Relaxed crystal structures

Ti2V2AlC3 (P3m1), relaxed in r2SCAN:
{"group": "P3m1", "cell": {"a": 2.983, "c": 11.508}, "sites": [["C", "1a", 0, 0, 0], ["V", "1a", 0, 0, 0.3141], ["V", "1a", 0, 0, 0.6859], ["C", "1b", "1/3", "2/3", 0.2241], ["Al", "1b", "1/3", "2/3", 0.5018], ["Ti", "1b", "1/3", "2/3", 0.893], ["Ti", "1c", "2/3", "1/3", 0.1072], ["C", "1c", "2/3", "1/3", 0.7758]]}

Ti2VB4C (P3m1), relaxed in r2SCAN:
{"group": "P3m1", "cell": {"a": 2.982, "c": 9.1}, "sites": [["Ti", "1a", 0, 0, 0], ["Ti", "1a", 0, 0, 0.3591], ["V", "1a", 0, 0, 0.652], ["B", "1b", "1/3", "2/3", 0.1761], ["C", "1b", "1/3", "2/3", 0.5148], ["B", "1b", "1/3", "2/3", 0.8241], ["B", "1c", "2/3", "1/3", 0.1819], ["B", "1c", "2/3", "1/3", 0.8198]]}

ScAlBC (P-3m1), relaxed in r2SCAN:
{"group": "P-3m1", "cell": {"a": 3.303, "c": 9.379}, "sites": [["B", "2d", "1/3", "2/3", -0.0071], ["Sc", "2c", 0, 0, 0.1808], ["C", "2d", "1/3", "2/3", 0.3576], ["Al", "2d", "1/3", "2/3", 0.5933]]}

Sc2AlSiB2C2 (P3m1), relaxed in r2SCAN:
{"group": "P3m1", "cell": {"a": 3.273, "c": 9.307}, "sites": [["Sc", "1a", 0, 0, 0.183], ["Sc", "1a", 0, 0, 0.8236], ["B", "1b", "1/3", "2/3", 0.9957], ["C", "1b", "1/3", "2/3", 0.3723], ["Al", "1b", "1/3", "2/3", 0.5996], ["B", "1c", "2/3", "1/3", 0.0079], ["Si", "1c", "2/3", "1/3", 0.4118], ["C", "1c", "2/3", "1/3", 0.6283]]}

LiAlSiC2 (P3m1), relaxed in r2SCAN:
{"group": "P3m1", "cell": {"a": 3.272, "c": 5.78}, "sites": [["Li", "1a", 0, 0, 0], ["C", "1b", "1/3", "2/3", 0.2751], ["Si", "1c", "2/3", "1/3", 0.3575], ["Al", "1b", "1/3", "2/3", 0.6696], ["C", "1c", "2/3", "1/3", 0.6968]]}

Li3AlB2C2 (P3m1), relaxed in r2SCAN:
{"group": "P3m1", "cell": {"a": 2.753, "c": 11.69}, "sites": [["Li", "1a", 0, 0, 0], ["Li", "1a", 0, 0, 0.29], ["Li", "1a", 0, 0, 0.7071], ["B", "1b", "1/3", "2/3", 0.1486], ["Al", "1b", "1/3", "2/3", 0.4981], ["C", "1b", "1/3", "2/3", 0.8491], ["C", "1c", "2/3", "1/3", 0.1481], ["B", "1c", "2/3", "1/3", 0.8495]]}

Li2BC (P3m1), relaxed in r2SCAN:
{"group": "P3m1", "cell": {"a": 2.758, "c": 12.148}, "sites": [["Li", "1a", 0, 0, 0], ["Li", "1a", 0, 0, 0.2803], ["Li", "1a", 0, 0, 0.7198], ["B", "1b", "1/3", "2/3", 0.1444], ["Li", "1b", "1/3", "2/3", 0.5004], ["C", "1b", "1/3", "2/3", 0.8554], ["C", "1c", "2/3", "1/3", 0.1446], ["B", "1c", "2/3", "1/3", 0.8557]]}

Li3MgB2C2 (P3m1), relaxed in r2SCAN:
{"group": "P3m1", "cell": {"a": 2.784, "c": 12.082}, "sites": [["Li", "1a", 0, 0, 0], ["Li", "1a", 0, 0, 0.2801], ["Li", "1a", 0, 0, 0.7202], ["B", "1b", "1/3", "2/3", 0.1448], ["Mg", "1b", "1/3", "2/3", 0.5011], ["C", "1b", "1/3", "2/3", 0.855], ["C", "1c", "2/3", "1/3", 0.145], ["B", "1c", "2/3", "1/3", 0.8552]]}

Li2Si3C3 (P3m1), relaxed in r2SCAN:
{"group": "P3m1", "cell": {"a": 3.079, "c": 11.689}, "sites": [["C", "1c", "2/3", "1/3", 0], ["Si", "1a", 0, 0, 0.0537], ["Si", "1a", 0, 0, 0.2581], ["C", "1b", "1/3", "2/3", 0.309], ["Si", "1b", "1/3", "2/3", 0.4741], ["C", "1a", 0, 0, 0.5272], ["Li", "1c", "2/3", "1/3", 0.6354], ["Li", "1b", "1/3", "2/3", 0.8928]]}

Li3SiB2C2 (P3m1), relaxed in r2SCAN:
{"group": "P3m1", "cell": {"a": 2.741, "c": 11.351}, "sites": [["Li", "1a", 0, 0, 0], ["Li", "1a", 0, 0, 0.3019], ["Li", "1a", 0, 0, 0.6933], ["B", "1b", "1/3", "2/3", 0.1531], ["Si", "1b", "1/3", "2/3", 0.4966], ["C", "1b", "1/3", "2/3", 0.844], ["C", "1c", "2/3", "1/3", 0.1521], ["B", "1c", "2/3", "1/3", 0.8443]]}

ScMgAl2B2C2 (P3m1), relaxed in r2SCAN:
{"group": "P3m1", "cell": {"a": 3.284, "c": 9.423}, "sites": [["Sc", "1a", 0, 0, 0.174], ["Mg", "1a", 0, 0, 0.8166], ["B", "1b", "1/3", "2/3", 0.993], ["C", "1b", "1/3", "2/3", 0.3463], ["Al", "1b", "1/3", "2/3", 0.5924], ["B", "1c", "2/3", "1/3", 0.0008], ["Al", "1c", "2/3", "1/3", 0.4034], ["C", "1c", "2/3", "1/3", 0.6342]]}
